Relaxed structures: Ni(001) on In2O3(11−20) (corundum structure)

The metal film is strained to fit the substrate, and the learned potential PET-MAD placed it. DFT then relaxed the substrate's upper half and the film's two nearest planes, with the rest of the film rigid.

The substrate's slab alone (24 In and 36 O atoms), relaxed in r2SCAN+rVV10:
60
Lattice="-7.5783 5.7646 0 -8.3727 -5.7646 0 0 0 25.2176" pbc="T T F"
O -11.032 -0.058 5.5
O -3.057 -0.058 5.5
O -5.086 -3.127 5.596
O -4.689 2.638 5.596
O -7.729 -1.881 5.654
O -7.332 3.884 5.654
In -12.759 -1.184 6.22
In -4.784 -1.184 6.22
In -7.089 -3.662 6.447
In -9.262 -0.846 6.415
In -1.286 -0.846 6.415
In -6.691 2.103 6.447
In -10.938 1.767 6.477
In -2.963 1.767 6.477
O -9.149 -4.437 6.888
O -8.752 1.328 6.888
O -11.034 -2.055 7.247
O -3.059 -2.055 7.247
O -13.828 0.238 7.271
O -5.853 0.238 7.271
O -6.17 -2.822 8.182
O -5.773 2.942 8.182
O -11.086 0.86 8.458
O -3.111 0.86 8.458
O -8.871 -0.872 8.562
O -8.473 4.892 8.562
In -9.425 -4.527 9.194
In -10.911 -1.238 9.194
In -6.923 -1.238 9.194
In -2.935 -1.238 9.194
In -13.016 1.238 9.194
In -9.028 1.238 9.194
In -5.04 1.238 9.194
In -6.526 4.527 9.194
O -7.489 -4.918 9.914
O -12.845 -0.83 9.913
O -4.87 -0.832 9.914
O -7.091 0.846 9.915
O -10.164 -2.899 10.228
O -9.769 2.864 10.228
O -9.997 -0.012 10.963
O -2.02 -0.009 10.961
O -7.269 -2.027 11.235
O -12.662 2.075 11.193
O -4.688 2.085 11.185
O -6.874 3.732 11.235
In -7.162 -4.242 11.937
In -9.27 -1.754 11.924
In -13.146 -1.513 11.931
In -5.171 -1.51 11.933
In -6.763 1.525 11.937
In -10.682 1.723 11.931
In -2.716 1.72 11.931
In -8.868 4.019 11.924
O -9.039 -3.716 12.676
O -11.283 -2.087 12.689
O -3.308 -2.081 12.692
O -8.642 2.047 12.674
O -13.876 0.037 12.987
O -5.872 0.053 12.978

The substrate's slab alone (24 In and 36 O atoms), relaxed in r2SCAN+rVV10:
60
Lattice="-7.5783 5.7646 0 -8.3727 -5.7646 0 0 0 25.2176" pbc="T T F"
O -11.032 -0.058 5.5
O -3.057 -0.058 5.5
O -5.086 -3.127 5.596
O -4.689 2.638 5.596
O -7.729 -1.881 5.654
O -7.332 3.884 5.654
In -12.759 -1.184 6.22
In -4.784 -1.184 6.22
In -7.089 -3.662 6.447
In -9.262 -0.846 6.415
In -1.286 -0.846 6.415
In -6.691 2.103 6.447
In -10.938 1.767 6.477
In -2.963 1.767 6.477
O -9.149 -4.437 6.888
O -8.752 1.328 6.888
O -11.034 -2.055 7.247
O -3.059 -2.055 7.247
O -13.828 0.238 7.271
O -5.853 0.238 7.271
O -6.17 -2.822 8.182
O -5.773 2.942 8.182
O -11.086 0.86 8.458
O -3.111 0.86 8.458
O -8.871 -0.872 8.562
O -8.473 4.892 8.562
In -9.425 -4.527 9.194
In -10.911 -1.238 9.194
In -6.923 -1.238 9.194
In -2.935 -1.238 9.194
In -13.016 1.238 9.194
In -9.028 1.238 9.194
In -5.04 1.238 9.194
In -6.526 4.527 9.194
O -7.477 -4.893 9.828
O -7.08 0.871 9.828
O -12.841 -0.859 9.93
O -4.865 -0.859 9.93
O -10.178 -2.943 10.206
O -9.781 2.821 10.206
O -10.097 -0.243 11.12
O -2.122 -0.243 11.12
O -12.891 2.052 11.144
O -4.915 2.052 11.144
O -7.198 -1.331 11.499
O -6.8 4.433 11.499
In -9.254 -2.108 11.939
In -12.983 -1.768 11.91
In -5.008 -1.768 11.91
In -8.857 3.656 11.939
In -14.662 0.841 11.974
In -6.687 0.841 11.974
In -11.163 1.181 12.169
In -3.188 1.181 12.169
O -8.618 -3.889 12.737
O -8.22 1.876 12.737
O -11.258 -2.64 12.794
O -10.861 3.124 12.794
O -12.892 0.055 12.889
O -4.916 0.055 12.889

The strained film alone (64 Ni atoms), relaxed in r2SCAN+rVV10:
64
Lattice="-7.5783 5.7646 0 -8.3727 -5.7646 0 0 0 25.2176" pbc="T T F"
Ni -6.714 -4.301 15.058
Ni -8.609 -2.86 15.058
Ni -5.094 -2.5 15.058
Ni -10.503 -1.419 15.058
Ni -6.989 -1.058 15.058
Ni -3.475 -0.698 15.058
Ni -12.398 0.022 15.058
Ni -8.884 0.383 15.058
Ni -5.369 0.743 15.058
Ni -1.855 1.103 15.058
Ni -10.778 1.824 15.058
Ni -7.264 2.184 15.058
Ni -3.75 2.545 15.058
Ni -9.159 3.625 15.058
Ni -5.645 3.986 15.058
Ni -7.539 5.427 15.058
Ni -8.471 -4.481 16.788
Ni -10.366 -3.04 16.788
Ni -6.852 -2.679 16.788
Ni -12.26 -1.599 16.788
Ni -8.746 -1.238 16.788
Ni -5.232 -0.878 16.788
Ni -1.718 -0.518 16.788
Ni -14.155 -0.158 16.788
Ni -10.641 0.203 16.788
Ni -7.127 0.563 16.788
Ni -3.613 0.923 16.788
Ni -12.535 1.644 16.788
Ni -9.021 2.004 16.788
Ni -5.507 2.365 16.788
Ni -10.916 3.445 16.788
Ni -7.402 3.806 16.788
Ni -6.715 -4.301 18.602
Ni -8.609 -2.86 18.602
Ni -5.095 -2.5 18.602
Ni -10.504 -1.419 18.602
Ni -6.99 -1.059 18.602
Ni -3.476 -0.699 18.602
Ni -12.398 0.022 18.602
Ni -8.884 0.382 18.602
Ni -5.37 0.743 18.602
Ni -1.856 1.103 18.602
Ni -10.779 1.824 18.602
Ni -7.265 2.184 18.602
Ni -3.751 2.544 18.602
Ni -9.159 3.625 18.602
Ni -5.645 3.985 18.602
Ni -7.54 5.426 18.602
Ni -8.472 -4.481 20.335
Ni -10.366 -3.04 20.335
Ni -6.852 -2.68 20.335
Ni -12.261 -1.599 20.335
Ni -8.747 -1.239 20.335
Ni -5.233 -0.879 20.335
Ni -1.719 -0.518 20.335
Ni -14.155 -0.158 20.335
Ni -10.641 0.202 20.335
Ni -7.127 0.562 20.335
Ni -3.613 0.923 20.335
Ni -12.536 1.643 20.335
Ni -9.022 2.004 20.335
Ni -5.508 2.364 20.335
Ni -10.916 3.445 20.335
Ni -7.402 3.805 20.335
